Relaxed surfaces of Sc2HgB3 (R-3m)

Miller indices refer to the conventional cell with roughly a = 3.2 Å, c = 53.4 Å. A slab's termination, or an adsorbate's site, needn't be the most stable one. Unless it was free, the lattice is the bulk crystal's, which may come from another functional.

A (0001) slab with O added as an adsorbate (B24Hg8OSc16), relaxed in r2SCAN with the first 28 atoms held:
49
Lattice="6.349 0 0 -3.1745 5.4984 0 0 0 30.1568" pbc="T T F"
Hg 0 0 6.147
Hg 3.175 0 6.147
Hg -1.587 2.749 6.147
Hg 1.587 2.749 6.147
Sc 0 1.833 8.613
Sc 3.175 1.833 8.613
Sc -1.587 4.582 8.613
Sc 1.587 4.582 8.613
B 0 0 10.289
B 3.175 0 10.289
B 1.587 0.916 10.292
B 4.762 0.916 10.292
B -1.587 2.749 10.289
B 1.587 2.749 10.289
B 0 3.666 10.292
B 3.175 3.666 10.292
Sc 0 1.833 12.076
Sc 3.175 1.833 12.076
Sc -1.587 4.582 12.076
Sc 1.587 4.582 12.076
B 0 0 13.828
B 3.175 0 13.828
B 1.587 0.916 13.829
B 4.762 0.916 13.829
B -1.587 2.749 13.828
B 1.587 2.749 13.828
B 0 3.666 13.829
B 3.175 3.666 13.829
Sc 0 1.833 15.58
Sc 3.174 1.833 15.585
Sc -1.588 4.582 15.585
Sc 1.588 4.582 15.585
B 0 0.007 17.371
B 3.174 0 17.358
B 1.581 0.92 17.361
B 4.768 0.92 17.361
B -1.581 2.746 17.371
B 1.581 2.746 17.371
B 0 3.658 17.361
B 3.175 3.666 17.36
Sc 3.174 1.825 19.01
Sc -1.581 4.586 19.01
Sc 1.581 4.586 19.01
Sc 0 1.833 19.116
Hg 1.6 0.909 21.44
Hg 4.75 0.909 21.441
Hg 0 3.68 21.44
Hg 3.174 3.666 21.417
O 3.174 0 22.763

A (0001) slab with O added as an adsorbate (B24Hg8OSc16), relaxed in r2SCAN with the first 28 atoms held:
49
Lattice="6.349 0 0 -3.1745 5.4984 0 0 0 30.1568" pbc="T T F"
Hg 0 0 6.147
Hg 3.175 0 6.147
Hg -1.587 2.749 6.147
Hg 1.587 2.749 6.147
Sc 0 1.833 8.613
Sc 3.175 1.833 8.613
Sc -1.587 4.582 8.613
Sc 1.587 4.582 8.613
B 0 0 10.289
B 3.175 0 10.289
B 1.587 0.916 10.292
B 4.762 0.916 10.292
B -1.587 2.749 10.289
B 1.587 2.749 10.289
B 0 3.666 10.292
B 3.175 3.666 10.292
Sc 0 1.833 12.076
Sc 3.175 1.833 12.076
Sc -1.587 4.582 12.076
Sc 1.587 4.582 12.076
B 0 0 13.828
B 3.175 0 13.828
B 1.587 0.916 13.829
B 4.762 0.916 13.829
B -1.587 2.749 13.828
B 1.587 2.749 13.828
B 0 3.666 13.829
B 3.175 3.666 13.829
Sc 0 1.833 15.585
Sc 3.174 1.833 15.585
Sc -1.587 4.582 15.581
Sc 1.587 4.581 15.585
B 3.18 0.003 17.366
B 6.344 0.003 17.366
B 1.587 0.918 17.35
B 4.762 0.916 17.38
B 1.587 2.749 17.371
B 4.762 2.743 17.366
B 0.001 3.665 17.35
B 3.173 3.665 17.35
Sc 0.027 1.848 19.049
Sc 3.147 1.848 19.049
Sc -1.588 4.582 18.989
Sc 1.587 4.551 19.049
Hg 1.587 0.878 21.416
Hg -0.033 3.684 21.416
Hg 3.207 3.684 21.416
Hg 4.761 0.916 21.513
O -1.588 4.582 22.785
